Relaxed surfaces of NdPO4 (C222)

Miller indices refer to the conventional cell with roughly a = 19.5 Å, b = 6.3 Å, c = 7.1 Å. A slab's termination, or an adsorbate's site, needn't be the most stable one. Unless it was free, the lattice is the bulk crystal's, which may come from another functional.

A (100) slab (10 Nd, 40 O and 10 P atoms), relaxed in r2SCAN:
60
Lattice="6.2896 0 0 0 7.1049 0 0 0 33.8517" pbc="T T F"
O 6.197 1.945 7.806
O 0.093 5.16 7.806
O 1.968 0.614 8.579
O 4.322 6.491 8.579
P 0.975 1.769 8.87
P 5.314 5.336 8.87
Nd 4.194 1.744 9.008
O 1.945 2.971 9.037
O 4.345 4.134 9.037
Nd 2.096 5.361 9.008
O 0.194 1.52 10.189
O 6.095 5.585 10.189
O 4.099 0.86 11.195
O 2.19 6.245 11.195
P 3.145 0 12.04
Nd 0 0 12.059
O 2.237 0.897 12.882
O 4.052 6.208 12.882
O 6.254 1.578 13.935
O 0.035 5.527 13.935
O 4.449 2.977 15.041
O 1.84 4.128 15.041
Nd 2.246 1.766 15.126
Nd 4.044 5.339 15.126
P 5.403 1.767 15.195
P 0.887 5.338 15.195
O 4.441 0.58 15.393
O 1.849 6.525 15.393
O 0.139 1.924 16.344
O 6.15 5.181 16.344
O 3.005 1.924 17.508
O 3.284 5.181 17.508
O 4.994 0.58 18.459
O 1.296 6.525 18.459
Nd 0.899 1.766 18.726
P 4.031 1.767 18.656
P 2.258 5.338 18.656
Nd 5.391 5.339 18.726
O 4.985 2.977 18.811
O 1.305 4.128 18.811
O 3.18 1.578 19.917
O 3.11 5.527 19.917
O 0.908 0.897 20.97
O 5.382 6.208 20.97
P 0 0 21.812
Nd 3.145 0 21.793
O 5.335 0.86 22.657
O 0.955 6.245 22.657
O 2.95 1.52 23.662
O 3.339 5.585 23.662
Nd 5.241 1.744 24.844
O 1.2 2.971 24.815
O 5.09 4.134 24.815
Nd 1.049 5.361 24.844
P 2.169 1.769 24.981
P 4.12 5.336 24.981
O 1.177 0.614 25.273
O 5.113 6.491 25.273
O 3.237 1.945 26.045
O 3.052 5.16 26.045

A (001) slab (10 Nd, 40 O and 10 P atoms), relaxed in r2SCAN:
60
Lattice="6.2896 0 0 -3.1448 9.7521 0 0 0 28.5778" pbc="T T F"
O 4.381 2.976 7.814
O -1.237 6.776 7.814
O 0.191 4.26 8.719
O 2.954 5.492 8.719
P -0.883 3.133 8.928
P 4.028 6.619 8.928
Nd 2.328 3.106 9.032
Nd 0.816 6.646 9.032
O -0.003 1.881 9.125
O 3.148 7.871 9.125
O 2.235 0.863 9.876
O 0.91 8.89 9.876
O 4.529 3.382 10.194
O -1.384 6.37 10.194
Nd 0 0 10.685
P 3.145 0 10.755
O 1.887 3.372 11.315
O 1.257 6.38 11.315
O 4.089 0.834 11.628
O -0.944 8.918 11.628
O 0.07 1.883 12.273
O 3.075 7.869 12.273
P 0.91 3.143 12.494
Nd 4.079 3.071 12.507
P 2.234 6.609 12.494
Nd -0.934 6.681 12.507
O -0.114 4.288 12.677
O 3.259 5.464 12.677
O 1.859 2.968 13.702
O 1.286 6.784 13.702
O 4.431 2.968 14.875
O -1.286 6.784 14.875
O 0.114 4.288 15.901
O 3.031 5.464 15.901
P -0.91 3.143 16.084
Nd 2.21 3.071 16.071
P 4.055 6.609 16.084
Nd 0.934 6.681 16.071
O -0.07 1.883 16.305
O 3.214 7.869 16.305
O 2.201 0.834 16.95
O 0.944 8.918 16.95
O 4.402 3.372 17.263
O -1.257 6.38 17.263
P 3.145 0 17.822
Nd 0 0 17.893
O 1.761 3.382 18.384
O 1.384 6.37 18.384
O 4.055 0.863 18.702
O -0.91 8.89 18.702
O 0.003 1.881 19.453
Nd 3.961 3.106 19.546
Nd -0.816 6.646 19.546
O 3.142 7.871 19.453
P 0.883 3.133 19.65
P 2.262 6.619 19.65
O -0.191 4.26 19.858
O 3.336 5.492 19.858
O 1.908 2.976 20.764
O 1.237 6.776 20.764

A (201) slab (10 Nd, 40 O and 10 P atoms), relaxed in r2SCAN:
60
Lattice="6.2896 0 0 -3.1448 12.0657 0 0 0 29.5906" pbc="T T F"
O 3.188 2.351 7.696
O 0.943 1.025 7.946
P 2.08 1.814 8.614
Nd 5.215 1.906 8.815
O 1.292 2.95 9.348
O 2.892 0.984 9.66
O 5.167 3.699 10.287
O 5.323 0.743 10.83
O 3.175 5.159 10.976
O 1.899 8.479 11.305
Nd 1.15 4.025 11.442
P 4.201 4.137 11.428
O -0.018 10.126 11.741
O -2.265 11.421 11.818
Nd 3.134 0.483 11.984
P -0.003 0.586 12.024
O 3.387 2.935 11.965
O 0.971 1.77 12.159
P 0.879 9.002 12.307
Nd -2.325 9.082 12.362
O -1.09 4.658 12.492
O -0.18 7.948 12.787
O 5.389 0.46 13.252
O 1.351 5.378 13.437
O 1.761 9.561 13.465
O 3.312 7.055 13.579
P 2.273 6.207 14.349
O -0.037 11.933 14.346
Nd -0.877 6.113 14.371
O -1.861 10.162 14.408
O 3.107 5.287 15.245
O 1.284 7.058 15.183
P -0.871 11.013 15.241
Nd 2.268 11.107 15.22
O 0.168 10.165 16.011
O -1.383 7.659 16.125
O -1.794 11.842 16.153
O -0.901 4.695 16.339
O 2.965 9.272 16.804
O 5.2 0.496 17.099
Nd 0.82 8.138 17.229
P 4.024 8.218 17.284
O 0.971 3.384 17.432
O 3.387 2.219 17.625
P -0.003 4.568 17.567
Nd 3.134 4.671 17.607
O 0.88 5.799 17.773
O 3.127 7.093 17.85
Nd 1.15 1.13 18.149
P 4.201 1.018 18.162
O -1.245 8.741 18.285
O 0.031 12.061 18.614
O -0.967 4.411 18.76
O 5.167 1.455 19.304
O 2.892 4.171 19.931
O 1.292 2.204 20.242
Nd 5.215 3.248 20.776
P 2.08 3.34 20.977
O 0.943 4.129 21.645
O 3.188 2.803 21.895

A (101) slab (20 Nd, 80 O and 20 P atoms), relaxed in r2SCAN:
120
Lattice="6.2896 0 0 0 20.7579 0 0 0 33.1711" pbc="T T F"
O 4.083 6.629 7.976
O 0.042 7.962 8.144
P 5.22 7.174 8.854
Nd 2.067 7.197 9.077
O 6.027 6.061 9.596
O 1.89 1.184 9.871
O 4.434 8.035 9.898
O 2.164 5.472 10.64
O 6.26 2.631 10.757
P 0.865 1.39 10.975
O 2.023 8.461 11.021
O 6.09 0.25 11.145
Nd 3.945 1.447 11.066
O 1.245 18.331 11.074
O 4.006 3.852 11.183
O 3.34 19.843 11.523
Nd 6.259 4.888 11.666
P 3.124 4.972 11.736
O 0.044 9.65 12.129
P 2.267 18.84 12.081
O 4.098 6.063 12.214
Nd 4.295 8.433 12.221
P 1.058 8.527 12.242
Nd 5.477 18.836 12.184
O 1.745 1.583 12.25
O 0.23 7.226 12.375
O 3.147 17.719 12.673
O 2.22 4.492 12.871
O 5.043 12.545 13.134
O 1.386 19.488 13.192
O 4.403 1.911 13.316
O 2.057 8.679 13.416
O 5.397 16.942 13.668
O 6.218 3.627 13.759
O 3.155 14.074 13.955
P 4.032 12.834 14.235
Nd 0.823 12.892 14.297
O 0.917 15.3 14.265
O 5.04 19.8 14.268
P 5.377 2.5 14.365
Nd 2.212 2.588 14.356
O 4.501 9.064 14.542
O 2.964 11.704 14.455
Nd 3.163 16.4 14.741
P 0.017 16.424 14.788
O 0.115 1.477 14.903
O 0.17 10.655 15.085
O 3.035 0.355 15.25
O 0.97 17.502 15.316
O 4.428 3.057 15.45
O 4.921 13.08 15.49
Nd 0.941 19.903 15.484
P 4.059 19.971 15.454
Nd 2.268 9.568 15.624
P 5.422 9.646 15.631
O 3.22 18.707 15.656
O 5.364 15.956 15.9
O 6.253 8.54 16.285
O 1.862 3.546 16.518
O 1.282 13.478 16.533
O 4.426 10.276 16.638
O 5.006 20.208 16.653
O 3.108 15.214 16.886
O 2.22 7.797 17.271
O 0.075 5.047 17.515
P 2.277 14.108 17.54
Nd 5.413 14.186 17.547
P 0.914 3.783 17.717
Nd 4.086 3.851 17.687
O 1.777 10.674 17.681
O 1.283 20.697 17.721
O 6.18 2.641 17.921
O 4.115 6.252 17.855
O 3.314 13.099 18.087
O 3.26 1.519 18.269
P 3.162 7.33 18.384
Nd 0.019 7.354 18.43
O 1.356 14.69 18.629
O 6.109 12.05 18.716
Nd 5.356 0.407 18.816
P 2.233 0.496 18.806
O 1.895 3.953 18.903
O 4.062 8.453 18.906
P 0.887 10.92 18.936
Nd 3.968 10.862 18.875
O 0.011 9.68 19.217
O 3.073 20.126 19.412
O 2.252 6.812 19.503
O 5.202 15.075 19.756
O 1.258 1.085 19.855
O 4.531 4.266 19.979
O 1.899 11.208 20.037
O 5.365 19.262 20.3
O 0.002 6.035 20.498
O 3.375 16.527 20.796
O 4.89 1.413 20.921
P 4.203 15.227 20.929
Nd 1.15 15.32 20.95
Nd 2.332 4.918 20.987
O 3.189 14.104 21.042
O 0.953 17.691 20.957
P 5.411 4.914 21.09
P 6.269 18.782 21.435
Nd 3.115 18.865 21.505
O 0.195 3.911 21.648
O 2.945 2.746 22.026
O 0.861 19.902 21.988
Nd 0.801 1.549 22.105
O 4.39 5.423 22.097
P 4.01 1.606 22.196
O 5.168 15.293 22.15
O 3.115 0.365 22.414
O 5.309 18.282 22.532
O 5.035 1.812 23.3
O 1.289 15.719 23.273
O 2.882 17.693 23.575
Nd 5.212 16.557 24.094
P 2.075 16.58 24.317
O 3.187 15.791 25.027
O 0.938 17.125 25.195

A (221) slab (20 Nd, 80 O and 20 P atoms), relaxed in r2SCAN with the first 51 atoms held:
120
Lattice="10.2466 0 0 -1.9303 15.4191 0 0 0 26.3965" pbc="T T F"
Nd 8.316 2.324 11.193
O -0.153 4.012 11.152
P 7.351 10.033 11.193
O 3.766 10.648 11.154
O 6.513 0.667 11.308
O 2.195 4.56 11.537
Nd 4.699 4.413 11.606
P 3.668 12.12 11.597
O -0.453 14.675 11.578
P 5.052 0.651 11.77
Nd 4.146 8.373 11.798
O 7.868 11.288 11.905
P 1.334 0.742 11.988
Nd 0.31 8.44 11.959
O 4.559 2.073 12.096
O 6.264 9.466 12.111
O 2.261 12.512 12.111
P 0.788 4.655 12.177
Nd -0.243 12.36 12.168
O -0.128 1.084 12.299
O 0.346 6.103 12.498
O 6.834 3.853 12.557
O 4.609 12.404 12.773
O 4.109 6.354 13.094
O 2.979 15.325 13.12
O 2.11 1.11 13.277
O 2.346 8.857 13.365
O 0.69 3.943 13.54
O -0.104 10.374 13.5
O 8.438 2.433 13.716
O 3.766 4.1 13.912
O 8.163 12.883 13.91
P 7.351 3.486 13.952
Nd 6.386 11.195 13.952
O 4.583 9.539 14.066
O -0.453 8.128 14.336
O 0.265 13.432 14.295
P 3.668 5.572 14.355
Nd 2.768 13.285 14.364
P 3.122 9.522 14.528
Nd 4.146 1.825 14.557
Nd 0.31 1.893 14.717
O 7.868 4.74 14.664
P -0.596 9.614 14.746
O 6.264 2.918 14.87
Nd -0.243 5.812 14.927
O 2.261 5.964 14.87
O 2.629 10.945 14.854
P -1.142 13.526 14.935
O 8.189 9.956 15.057
O -1.584 14.975 15.256
O 5.294 3.311 7.356
O 8.165 0.542 7.703
O 1.518 8.265 8.103
O 2.428 14.882 8.073
O -0.822 10.766 8.244
O 1.575 11.523 8.197
O 0.46 0.367 8.273
O 4.947 5.66 8.318
P 5.119 3.999 8.629
O 6.837 7.243 8.646
P 9.299 0.863 8.668
Nd 8.519 8.733 8.76
O 1.635 5.822 8.924
O 4.517 8.151 8.902
O 9.505 2.416 8.995
Nd 2.924 9.902 8.978
P 0.313 11.364 9.05
P 5.428 6.924 9.109
Nd 4.323 14.953 9.078
P 1.33 7.252 9.237
Nd 0.557 14.951 9.181
O 3.774 3.733 9.395
Nd 1.415 3.48 9.451
O 6.184 3.886 9.743
O 6.919 10.184 9.749
O -0.079 12.688 9.729
O -0.122 7.393 9.777
O 8.782 0.318 10.028
O 0.712 10.394 10.251
O 4.026 12.914 10.34
O 2.183 7.888 10.448
O 5.322 6.602 10.62
O 1.822 1.535 10.737
O 2.352 15.401 10.655
O 8.497 8.975 11.124
O 4.66 5.859 15.497
O 5.113 12.864 15.594
O 2.272 2.64 15.798
O 2.995 8.766 15.842
O 2.144 15.218 15.833
O 0.084 9.985 16.078
O -0.168 3.767 16.327
O -1.214 12.781 16.291
O 6.243 10.849 16.362
O 1.864 12.959 16.703
P 5.527 12.171 16.906
Nd 5.957 4.723 17.016
O 8.015 6.411 17
O 9.813 1.478 17.102
P 2.59 3.379 17.134
O 0.186 7.049 17.148
Nd 8.295 10.796 17.217
P 1.841 14.452 17.197
O 2.272 4.838 17.263
Nd 2.396 10.595 17.322
O 4.065 3.084 17.384
Nd 3.143 6.995 17.428
P 9.032 7.348 17.526
P -0.13 2.939 17.632
Nd -1.826 14.755 17.605
O 0.332 14.767 17.603
O 6.715 12.864 17.669
O 4.406 11.736 17.801
O 1.441 2.737 18.104
O 5.048 6.155 18.198
O 8.647 8.599 18.224
O 2.776 14.769 18.288
O 2.447 8.839 18.51
O 9.256 3.397 18.729

A (111) slab (15 Nd, 60 O and 15 P atoms), relaxed in r2SCAN with the first 33 atoms held:
90
Lattice="9.4888 0 0 2.0845 10.0323 0 0 0 29.1201" pbc="T T F"
Nd 6.045 4.95 12.204
O 5.362 7.255 12.179
Nd 5.154 1.217 12.338
O 11.52 9.887 12.882
O 9.288 2.284 13.086
O 2.814 1.281 13.235
Nd 9.915 4.711 13.196
Nd 3.235 7.822 13.422
O 7.19 0.831 13.546
O 4.771 3.376 13.557
P 8.728 0.963 13.67
O 7.548 4.6 14.041
O 4.384 5.742 14.024
O 10.597 6.75 14.271
O 2.443 4.149 14.359
P 3.968 4.335 14.47
O 4.601 0.553 14.7
P 3.063 0.726 14.651
O 4.44 9.413 14.846
O 8.977 0.811 15.182
O 9.348 3.876 15.491
P 7.823 4.092 15.477
P 10.64 7.269 15.711
O 2.502 1.635 15.772
O 2.425 8.115 15.8
O 7.02 2.822 15.852
Nd 6.636 0.344 15.952
O 4.243 4.132 15.98
O 9.365 8.062 16.019
O 7.406 5.14 16.516
Nd 1.876 3.845 16.782
O 10.682 6.15 16.756
Nd 0.985 0.112 16.916
O 3.914 0.704 7.948
Nd 9.391 2.921 8.241
O 3.846 3.2 8.253
O 7.128 2.369 8.601
O 1.796 1.794 8.793
P 3.358 1.851 8.802
Nd 4.544 5.298 8.755
O 8.969 4.901 8.957
Nd 7.308 9.229 9.101
O 2.364 5.571 9.373
O 8.264 7.209 9.359
O 5.345 7.785 9.618
O 6.609 5.323 9.698
P 8.094 5.779 9.86
P 7.265 1.914 10.063
O 8.81 1.848 10.235
O 6.654 0.518 10.292
O 3.733 1.632 10.287
P 2.484 5.087 10.832
O 4.028 4.745 10.902
O 6.589 2.812 11.105
O 1.636 3.83 11.135
P 5.28 8.302 11.077
O 6.534 9.209 11.242
O 3.991 9.086 11.302
O 8.382 5.574 11.351
Nd 1.346 1.367 11.466
O 2.131 6.143 11.858
O 7.368 8.791 17.294
O 5.121 1.174 17.581
O 8.202 0.124 17.769
Nd 5.682 3.68 17.853
O 0.605 2.231 18.016
O 5.128 9.71 17.986
P 6.68 9.861 18.149
Nd 8.51 6.703 18.17
O 9.687 4.564 18.493
O 3.338 3.432 18.628
O 7.735 2.97 18.752
O 6.199 5.678 18.941
P 9.278 3.166 18.96
O 9.994 8.12 19.193
O 2.632 9.438 19.23
P 10.536 9.523 19.188
O 6.909 9.634 19.631
O 5.161 2.66 20.019
P 3.597 2.904 20.102
O 7.928 0.389 20.298
Nd 4.73 9.289 20.307
O 2.91 1.555 20.36
O 9.449 2.92 20.446
P 6.49 6.075 20.447
O 7.874 6.725 20.386
O 5.433 7.116 20.877
Nd 7.229 2.526 21.003
O 3.246 3.906 21.149
O 6.571 4.787 21.282

A (221) slab (20 Nd, 80 O and 20 P atoms), relaxed in r2SCAN with the first 50 atoms held:
120
Lattice="10.2466 0 0 -1.9303 15.4191 0 0 0 26.5789" pbc="T T F"
O 1.836 6.424 11.336
O 6.233 15.207 11.334
P 5.421 5.81 11.376
Nd 4.456 13.519 11.376
O 2.653 11.863 11.491
O 0.265 0.337 11.719
Nd 2.768 0.19 11.788
P 1.737 7.896 11.779
O 7.863 10.451 11.76
Nd 2.216 4.149 11.981
P 1.191 11.846 11.953
Nd 8.626 4.217 12.142
O 5.938 7.064 12.088
P 7.72 11.938 12.17
O 4.333 5.242 12.294
O 0.33 8.288 12.294
O 0.699 13.269 12.278
P 9.104 0.431 12.359
Nd 8.073 8.136 12.351
O 6.258 12.28 12.481
O 8.663 1.88 12.681
O 2.973 15.048 12.739
O 2.678 8.18 12.955
O 2.179 2.131 13.277
O 1.048 11.101 13.302
O 0.415 4.633 13.548
O 8.496 12.305 13.459
O 8.212 6.151 13.683
O 7.076 15.139 13.722
O 4.578 13.628 13.899
Nd 4.456 6.972 14.134
O 6.233 8.659 14.093
P 3.49 14.681 14.134
O -0.095 15.295 14.095
O 2.653 5.315 14.249
P 1.737 1.348 14.538
O 7.863 3.904 14.518
Nd 0.838 9.061 14.547
O 8.581 9.208 14.478
P 1.191 5.298 14.711
Nd 0.285 13.02 14.739
O 5.938 0.516 14.846
P 7.72 5.39 14.928
Nd 6.696 13.088 14.9
O 0.699 6.721 15.037
Nd 8.073 1.589 15.109
O 0.33 1.741 15.052
P 7.174 9.302 15.118
O 2.403 14.114 15.052
O 6.258 5.732 15.239
O 4.426 11.728 7.832
O 1.681 15.175 7.786
O 2.418 2.117 8.312
O -0.297 4.014 8.316
O 0.489 10.272 8.26
O -0.479 7.351 8.392
O 7.433 6.456 8.497
O 6.921 11.538 8.493
O 1.522 12.869 8.711
P 5.51 12.058 8.843
O 4.738 3.03 8.861
Nd 6.456 4.426 8.939
P 1.45 14.36 9.03
O 9.861 1.567 9.165
Nd 0.949 5.77 9.187
Nd 2.432 10.804 9.202
O 5.725 13.6 9.18
P 3.268 2.867 9.275
P 8.541 7.129 9.268
P 9.655 3.026 9.441
Nd 8.901 10.646 9.385
O 2.696 4.323 9.526
Nd 7.881 14.683 9.612
O 0.029 14.676 9.668
O 8.187 3.236 9.931
O 5.007 5.993 9.939
O 8.101 8.452 9.939
O 4.927 11.517 10.184
O 2.435 14.675 10.204
O 9.018 6.226 10.502
O 2.091 8.706 10.542
O 0.222 3.62 10.693
O 3.217 2.299 10.751
O 0.4 11.149 10.875
O 8.214 12.739 10.949
O 6.551 4.732 11.323
O 6.884 10.798 15.488
O 2.69 1.645 15.706
O 3.074 8.358 15.826
O 1.032 4.542 16.061
O 8.457 5.799 16.205
O 8.537 13.408 16.235
O -0.148 11.042 16.382
O 4.228 6.315 16.484
O 7.171 8.605 16.501
O 5.957 14.936 16.535
O 0.21 8.657 16.847
Nd 4.005 0.377 17.14
P 3.474 7.57 17.099
O 0.415 14.187 17.12
O 8.39 2.661 17.236
Nd 1.049 2.415 17.374
Nd 0.221 6.374 17.353
Nd 6.288 6.623 17.409
P 0.439 10.052 17.53
P -1.09 14.187 17.494
O 0.286 0.166 17.61
Nd 8.032 11.293 17.624
P 5.272 14.118 17.574
O 5.786 12.733 17.676
O 2.292 7.035 17.903
O 1.828 10.374 17.877
O 4.573 8.17 17.983
O 2.88 1.702 18.336
O 4.105 14.658 18.282
P 8.409 3.632 18.473
O -0.381 4.243 18.506
O 7.342 4.746 18.465
O -0.651 10.117 18.642
O -1.456 13.251 18.636
